Relaxed structures: P63mc CdS(10-10) on I4/mmm La2O2Te(101)

4 cells of CdS(10-10) on 4 of La2O2Te(101), with [1-21-3] along [010]; the film is strained by +4.7% and −4.1% in the plane and −0.1% along its normal. The learned potential PET-MAD placed the film on the substrate, for up to three pairs of terminations. DFT then relaxed up to 6 Å on each side of the interface, with the rest of the substrate held and the rest of the film rigid, and the same atoms of each slab alone.

The interface (48 Cd, 40 La, 40 O, 48 S and 20 Te atoms), relaxed in r2SCAN+rVV10:
196
Lattice="-8.226 0 0 0 -13.7021 0 0 0 53.76" pbc="T T F"
La -4.113 -13.298 7.256
La 0 -13.298 7.256
La -6.17 -6.447 7.256
La -2.057 -6.447 7.256
O -6.17 -12.298 7.392
O -2.057 -12.298 7.392
O -4.113 -5.447 7.392
O 0 -5.447 7.392
Te -4.112 -8.894 8.315
Te 0.001 -8.894 8.315
Te -6.169 -2.043 8.315
Te -2.056 -2.043 8.315
O -4.113 -12.569 9.355
O 0 -12.569 9.355
O -6.169 -5.718 9.355
O -2.056 -5.718 9.355
La -6.169 -11.399 9.607
La -2.056 -11.399 9.607
La -4.113 -4.548 9.607
La 0 -4.548 9.607
La -6.17 -7.463 10.99
La -2.057 -7.463 10.99
La -4.113 -0.612 10.99
La 0 -0.612 10.99
O -6.17 -13.124 11.291
O -2.057 -13.124 11.291
O -4.113 -6.273 11.291
O 0 -6.273 11.291
Te -4.113 -9.998 12.264
Te 0 -9.998 12.264
Te -6.17 -3.147 12.264
Te -2.057 -3.147 12.264
O -6.17 -6.881 13.245
O -2.057 -6.881 13.245
O -4.113 -0.03 13.245
O 0 -0.03 13.245
La -6.17 -12.592 13.604
La -2.057 -12.592 13.604
La -4.113 -5.741 13.604
La 0 -5.741 13.604
La -6.17 -8.639 14.848
La -2.057 -8.639 14.848
La -4.113 -1.788 14.848
La 0 -1.788 14.848
O -4.113 -7.499 15.206
O 0 -7.499 15.206
O -6.17 -0.648 15.206
O -2.057 -0.648 15.206
Te -4.113 -11.233 16.187
Te 0 -11.233 16.187
Te -6.17 -4.382 16.187
Te -2.057 -4.382 16.187
O -6.17 -8.116 17.168
O -2.057 -8.116 17.168
O -4.113 -1.265 17.168
O 0 -1.265 17.168
La -4.113 -6.976 17.527
La 0 -6.976 17.527
La -6.17 -0.125 17.527
La -2.057 -0.125 17.527
La -6.17 -9.874 18.771
La -2.057 -9.874 18.771
La -4.113 -3.023 18.771
La 0 -3.023 18.771
O -4.113 -8.733 19.13
O 0 -8.733 19.13
O -6.17 -1.882 19.13
O -2.057 -1.882 19.13
Te -4.113 -12.468 20.111
Te 0 -12.468 20.111
Te -6.17 -5.617 20.111
Te -2.057 -5.617 20.111
O -6.125 -9.365 21.064
O -2.023 -9.31 21.105
O -4.155 -2.507 21.077
O -0.047 -2.485 21.119
La -8.157 -8.181 21.409
La -4.106 -8.164 21.414
La -6.196 -1.345 21.435
La -2.119 -1.309 21.405
La -1.97 -11.066 22.742
La -6.077 -11.078 22.775
La -4.185 -4.216 22.775
La -0.141 -4.168 22.843
O -8.083 -9.927 22.997
O -4.082 -9.918 23.028
O -6.289 -3.098 23.059
O -2.129 -2.977 23.067
Te -4.124 -13.607 23.833
Te -6.215 -6.801 23.945
Te -2.212 -6.604 24.19
Te -8.145 -13.533 24.285
O -1.892 -10.12 24.799
O -4.166 -3.425 24.962
La -8.101 -9.183 25.213
La -3.917 -9.244 25.205
O -0.306 -3.332 25.224
O -6.027 -10.271 25.286
La -6.235 -2.568 25.302
La -2.324 -2.178 25.254
Cd -7.504 -13.47 27.044
Cd -3.053 -6.435 26.955
S -3.188 -11.438 27.287
S -6.474 -4.76 27.37
Cd -5.535 -10.652 27.528
Cd -0.495 -3.823 27.478
S -5.188 -1.002 27.49
S -0.981 -7.902 27.603
S -4.86 -8.114 28.187
S -0.975 -1.294 28.272
S -2.772 -4.429 28.409
Cd -3.151 -13.614 28.5
Cd -7.085 -6.918 28.522
S -7.54 -11.486 28.616
Cd -1.565 -10.106 28.617
Cd -5.063 -3.202 28.72
Cd -4.295 -8.427 30.705
Cd -0.172 -1.581 30.721
S -4.01 -13.136 30.838
Cd -6.259 -11.934 30.835
S -8.066 -6.308 30.808
Cd -2.1 -5.104 30.822
S -6.142 -2.816 30.935
S -2.077 -9.652 31.004
Cd -2.147 -11.929 32.033
Cd -0.091 -8.504 32.033
Cd -6.26 -5.078 32.033
Cd -4.204 -1.652 32.033
S -8.113 -13.137 32.053
S -6.057 -9.712 32.053
S -4 -6.286 32.053
S -1.944 -2.861 32.053
Cd -7.285 -13.637 34.407
S -2.973 -11.43 34.387
Cd -5.229 -10.211 34.407
S -0.916 -8.005 34.387
Cd -3.172 -6.786 34.407
S -7.086 -4.579 34.387
Cd -1.116 -3.36 34.407
S -5.029 -1.154 34.387
Cd -3.175 -13.642 35.624
S -7.085 -11.425 35.644
Cd -1.119 -10.216 35.624
S -5.028 -7.999 35.644
Cd -7.288 -6.791 35.624
S -2.972 -4.573 35.644
Cd -5.232 -3.365 35.624
S -0.915 -1.148 35.644
S -4.001 -13.143 37.977
Cd -6.257 -11.924 37.998
S -1.945 -9.718 37.977
Cd -4.2 -8.498 37.998
S -8.114 -6.292 37.977
Cd -2.144 -5.073 37.998
S -6.058 -2.867 37.977
Cd -0.087 -1.647 37.998
S -8.113 -13.137 39.235
Cd -2.147 -11.929 39.215
S -6.057 -9.712 39.235
Cd -0.091 -8.504 39.215
S -4 -6.286 39.235
Cd -6.26 -5.078 39.215
S -1.944 -2.861 39.235
Cd -4.204 -1.652 39.215
Cd -7.285 -13.637 41.588
S -2.973 -11.43 41.568
Cd -5.229 -10.211 41.588
S -0.916 -8.005 41.568
Cd -3.172 -6.786 41.588
S -7.086 -4.579 41.568
Cd -1.116 -3.36 41.588
S -5.029 -1.154 41.568
Cd -3.126 -13.666 42.736
Cd -1.069 -10.24 42.736
Cd -7.239 -6.815 42.736
Cd -5.182 -3.389 42.736
S -7.047 -11.452 42.855
S -4.991 -8.026 42.855
S -2.934 -4.601 42.855
S -0.878 -1.175 42.855
S -3.913 -13.186 45.132
S -1.856 -9.76 45.132
S -8.026 -6.335 45.132
S -5.969 -2.909 45.132
Cd -6.228 -11.961 45.274
Cd -4.171 -8.536 45.274
Cd -2.115 -5.11 45.274
Cd -0.058 -1.685 45.274
Cd -1.712 -12.177 45.775
Cd -7.882 -8.752 45.775
Cd -5.825 -5.326 45.775
Cd -3.769 -1.901 45.775
S -7.936 -13.266 46.548
S -5.88 -9.841 46.548
S -3.823 -6.415 46.548
S -1.767 -2.99 46.548

The strained slab of P63mc CdS(10-10) alone (48 Cd and 48 S atoms), relaxed in r2SCAN+rVV10:
96
Lattice="-8.226 0 0 0 -13.7021 0 0 0 33.6" pbc="T T F"
S -2.834 -11.526 7.066
S -0.778 -8.1 7.066
S -6.948 -4.675 7.067
S -4.891 -1.249 7.067
Cd -4.835 -10.436 7.837
Cd -2.779 -7.01 7.837
Cd -0.722 -3.585 7.837
Cd -6.892 -0.158 7.838
Cd -3.179 -13.649 8.335
Cd -1.121 -10.224 8.335
Cd -7.291 -6.798 8.335
Cd -5.235 -3.373 8.335
S -7.032 -11.446 8.48
S -4.976 -8.021 8.479
S -2.92 -4.596 8.479
S -0.863 -1.17 8.48
S -3.998 -13.147 10.758
S -1.941 -9.722 10.758
S -8.111 -6.296 10.758
S -6.054 -2.87 10.758
Cd -6.241 -11.927 10.873
Cd -4.184 -8.501 10.873
Cd -2.128 -5.076 10.873
Cd -0.071 -1.65 10.873
S -8.146 -13.116 12.04
Cd -2.18 -11.908 12.02
S -6.089 -9.691 12.04
Cd -0.123 -8.483 12.02
S -4.033 -6.265 12.04
Cd -6.293 -5.057 12.02
S -1.976 -2.84 12.04
Cd -4.236 -1.632 12.02
Cd -7.318 -13.616 14.393
S -3.006 -11.41 14.373
Cd -5.261 -10.19 14.393
S -0.949 -7.984 14.373
Cd -3.205 -6.765 14.393
S -7.119 -4.559 14.373
Cd -1.149 -3.339 14.393
S -5.062 -1.133 14.373
Cd -3.208 -13.621 15.611
S -7.118 -11.404 15.631
Cd -1.151 -10.195 15.611
S -5.061 -7.978 15.631
Cd -7.321 -6.77 15.611
S -3.005 -4.553 15.631
Cd -5.264 -3.344 15.611
S -0.948 -1.127 15.631
S -4.034 -13.122 17.964
Cd -6.29 -11.903 17.984
S -1.977 -9.697 17.964
Cd -4.233 -8.478 17.984
S -8.147 -6.271 17.964
Cd -2.177 -5.052 17.984
S -6.09 -2.846 17.964
Cd -0.12 -1.627 17.984
S -8.146 -13.116 19.222
Cd -2.18 -11.908 19.202
S -6.089 -9.691 19.222
Cd -0.123 -8.483 19.202
S -4.033 -6.265 19.222
Cd -6.293 -5.057 19.202
S -1.976 -2.84 19.222
Cd -4.236 -1.632 19.202
Cd -7.318 -13.616 21.575
S -3.006 -11.41 21.555
Cd -5.261 -10.19 21.575
S -0.949 -7.984 21.555
Cd -3.205 -6.765 21.575
S -7.119 -4.559 21.555
Cd -1.149 -3.339 21.575
S -5.062 -1.133 21.555
Cd -3.158 -13.645 22.722
Cd -1.102 -10.219 22.722
Cd -7.271 -6.794 22.722
Cd -5.215 -3.368 22.722
S -7.08 -11.431 22.842
S -5.024 -8.005 22.842
S -2.967 -4.58 22.842
S -0.911 -1.155 22.842
S -3.945 -13.165 25.119
S -1.889 -9.739 25.119
S -8.058 -6.314 25.119
S -6.002 -2.888 25.119
Cd -6.26 -11.94 25.261
Cd -4.204 -8.515 25.261
Cd -2.147 -5.089 25.261
Cd -0.091 -1.664 25.261
Cd -1.745 -12.156 25.762
Cd -7.914 -8.731 25.762
Cd -5.858 -5.305 25.762
Cd -3.801 -1.88 25.762
S -7.969 -13.245 26.534
S -5.912 -9.82 26.534
S -3.856 -6.394 26.534
S -1.8 -2.969 26.534
